Relaxed structures: Fd-3m C(100) on Pnma SrZrO3(010)

5 cells of C(100) on 1 of SrZrO3(010), with [031] along [001]; the film is strained by +3.5% and +2.8% in the plane and −0.7% along its normal. The learned potential PET-MAD placed the film on the substrate, for up to three pairs of terminations. DFT then relaxed up to 6 Å on each side of the interface, with the rest of the substrate held and the rest of the film rigid, and the same atoms of each slab alone.

The strained slab of Fd-3m C(100) alone (C80H10), relaxed in r2SCAN+rVV10:
90
Lattice="5.782 0 0 0 5.8258 0 0 0 28" pbc="T T F"
C 4.966 4.697 6.907
C 1.875 0.198 7.085
C 3.117 0.8 7.073
C 0.726 2.577 7.083
C 1.97 3.184 7.072
C 0.865 1.171 7.738
C 2.98 2.206 7.73
C 5.404 3.506 7.678
C 1.925 4.605 7.733
C 4.182 5.676 7.697
C 5.409 0.551 8.561
C 4.223 2.824 8.55
C 0.751 4.127 8.677
C 3.101 5.085 8.681
C 1.924 1.689 8.772
C 4.808 1.688 9.466
C 3.667 3.976 9.524
C 0.173 5.228 9.524
C 2.505 0.495 9.578
C 1.337 2.88 9.575
C 3.662 1.096 10.411
C 0.177 2.283 10.41
C 2.502 3.436 10.432
C 4.81 4.601 10.411
C 1.341 5.771 10.434
C 0.763 1.107 11.303
C 3.076 2.272 11.303
C 5.389 3.438 11.303
C 1.92 4.603 11.303
C 4.233 5.768 11.303
C 5.389 0.525 12.187
C 1.92 1.69 12.187
C 4.233 2.855 12.187
C 0.763 4.02 12.187
C 3.076 5.185 12.187
C 2.498 0.525 13.07
C 4.811 1.69 13.07
C 1.342 2.855 13.07
C 3.654 4.02 13.07
C 0.185 5.185 13.07
C 3.654 1.107 13.953
C 0.185 2.272 13.953
C 2.498 3.438 13.953
C 4.811 4.603 13.953
C 1.342 5.768 13.953
C 0.763 1.107 14.837
C 3.076 2.272 14.837
C 5.389 3.438 14.837
C 1.92 4.603 14.837
C 4.233 5.768 14.837
C 5.389 0.525 15.72
C 1.92 1.69 15.72
C 4.233 2.855 15.72
C 0.763 4.02 15.72
C 3.076 5.185 15.72
C 2.498 0.524 16.6
C 4.811 1.69 16.6
C 1.341 2.855 16.6
C 3.654 4.02 16.6
C 0.185 5.185 16.6
C 3.654 1.108 17.481
C 0.185 2.273 17.481
C 2.498 3.438 17.481
C 4.811 4.603 17.481
C 1.341 5.768 17.481
C 0.761 1.107 18.358
C 3.073 2.272 18.358
C 5.386 3.437 18.358
C 1.917 4.602 18.358
C 4.23 5.767 18.358
C 5.382 0.522 19.252
C 1.913 1.687 19.252
C 4.226 2.852 19.252
C 0.757 4.017 19.252
C 3.07 5.183 19.252
C 2.628 0.591 20.081
C 4.94 1.756 20.081
C 1.471 2.921 20.081
C 3.784 4.086 20.081
C 0.315 5.251 20.081
H 3.533 1.029 20.349
H 0.064 2.194 20.349
H 2.376 3.359 20.349
H 4.689 4.525 20.349
H 1.22 5.69 20.349
H 2.242 0.404 21.083
H 4.554 1.57 21.083
H 1.085 2.735 21.083
H 3.398 3.9 21.083
H 5.711 5.065 21.083

The interface (C80H10O30Sr10Zr10), relaxed in r2SCAN+rVV10:
140
Lattice="5.782 0 0 0 5.8258 0 0 0 50.4" pbc="T T F"
O 4.189 1.306 7.47
O 4.484 4.22 7.465
Zr 5.714 0.023 7.742
Zr 2.957 2.938 7.742
O 1.35 1.535 7.965
O 1.542 4.449 7.967
Sr 2.829 0.134 9.586
Sr 0.061 3.045 9.584
O 3.302 2.832 9.696
O 5.373 5.742 9.696
O 1.225 1.672 11.422
O 1.665 4.585 11.424
Zr 2.884 2.901 11.754
Zr 0.005 5.813 11.755
O 4.118 1.238 12.053
O 4.555 4.151 12.053
O 0.42 0.107 13.791
Sr 5.746 2.735 13.791
O 2.47 3.02 13.791
Sr 2.927 5.648 13.791
O 4.118 1.238 15.529
O 4.555 4.151 15.529
Zr 0 0 15.842
Zr 2.891 2.913 15.842
O 1.227 1.675 16.155
O 1.664 4.588 16.155
Sr 2.855 0.178 17.892
O 3.312 2.806 17.892
Sr 0.036 3.091 17.892
O 5.361 5.718 17.892
O 1.227 1.675 19.63
O 1.664 4.588 19.63
Zr 0 0 19.943
Zr 2.891 2.913 19.943
O 4.118 1.238 20.256
O 4.555 4.151 20.256
O 0.412 0.102 21.988
Sr 5.761 2.731 21.979
O 2.484 3.022 21.983
Sr 2.924 5.644 21.986
O 4.093 1.2 23.768
O 4.595 4.123 23.755
Zr 0.019 0.014 24.074
Zr 2.89 2.929 24.072
O 1.193 1.718 24.293
O 1.723 4.641 24.325
Sr 5.71 3.113 25.918
Sr 2.985 0.219 25.951
O 3.27 2.747 26.069
O 5.424 5.698 26.097
C 0.199 3.099 28.626
C 1.891 1.075 28.804
C 3.142 1.689 28.809
C 3.041 4.517 28.794
C 4.3 5.132 28.799
C 0.823 2.018 29.432
C 5.383 4.199 29.424
C 4.161 0.711 29.461
C 3.099 3.107 29.468
C 2.046 5.501 29.472
C 5.399 1.331 30.292
C 0.804 4.889 30.293
C 1.924 2.624 30.415
C 4.275 3.59 30.411
C 3.103 0.195 30.503
C 0.212 0.198 31.204
C 2.523 1.39 31.308
C 4.851 2.485 31.257
C 1.357 3.734 31.259
C 3.686 4.828 31.307
C 1.364 0.792 32.145
C 0.213 3.11 32.145
C 4.844 5.429 32.144
C 3.685 1.942 32.167
C 2.522 4.279 32.167
C 4.258 0.778 33.037
C 0.788 1.944 33.037
C 3.101 3.109 33.037
C 5.414 4.274 33.037
C 1.945 5.439 33.037
C 3.101 0.196 33.92
C 5.414 1.361 33.92
C 1.945 2.526 33.92
C 4.258 3.691 33.92
C 0.788 4.856 33.92
C 0.21 0.196 34.803
C 2.523 1.361 34.803
C 4.836 2.526 34.803
C 1.366 3.691 34.803
C 3.679 4.856 34.803
C 1.366 0.778 35.687
C 3.679 1.944 35.687
C 0.21 3.109 35.687
C 2.523 4.274 35.687
C 4.836 5.439 35.687
C 4.258 0.778 36.57
C 0.788 1.944 36.57
C 3.101 3.109 36.57
C 5.414 4.274 36.57
C 1.945 5.439 36.57
C 3.101 0.196 37.454
C 5.414 1.361 37.454
C 1.945 2.526 37.454
C 4.258 3.691 37.454
C 0.788 4.856 37.454
C 0.21 0.196 38.333
C 2.523 1.361 38.333
C 4.835 2.526 38.333
C 1.366 3.691 38.333
C 3.679 4.856 38.333
C 1.366 0.779 39.214
C 3.679 1.944 39.214
C 0.21 3.109 39.214
C 2.523 4.274 39.214
C 4.836 5.439 39.214
C 4.255 0.778 40.092
C 0.786 1.943 40.092
C 3.098 3.108 40.092
C 5.411 4.273 40.092
C 1.942 5.438 40.092
C 3.095 0.193 40.986
C 5.407 1.358 40.986
C 1.938 2.523 40.986
C 4.251 3.688 40.986
C 0.782 4.854 40.986
C 0.34 0.262 41.814
C 2.652 1.427 41.814
C 4.965 2.592 41.814
C 1.496 3.757 41.814
C 3.809 4.923 41.814
H 1.245 0.7 42.083
H 3.558 1.865 42.083
H 0.089 3.03 42.083
H 2.401 4.196 42.083
H 4.714 5.361 42.083
H 5.736 0.076 42.816
H 2.266 1.241 42.816
H 4.579 2.406 42.816
H 1.11 3.571 42.816
H 3.423 4.736 42.816
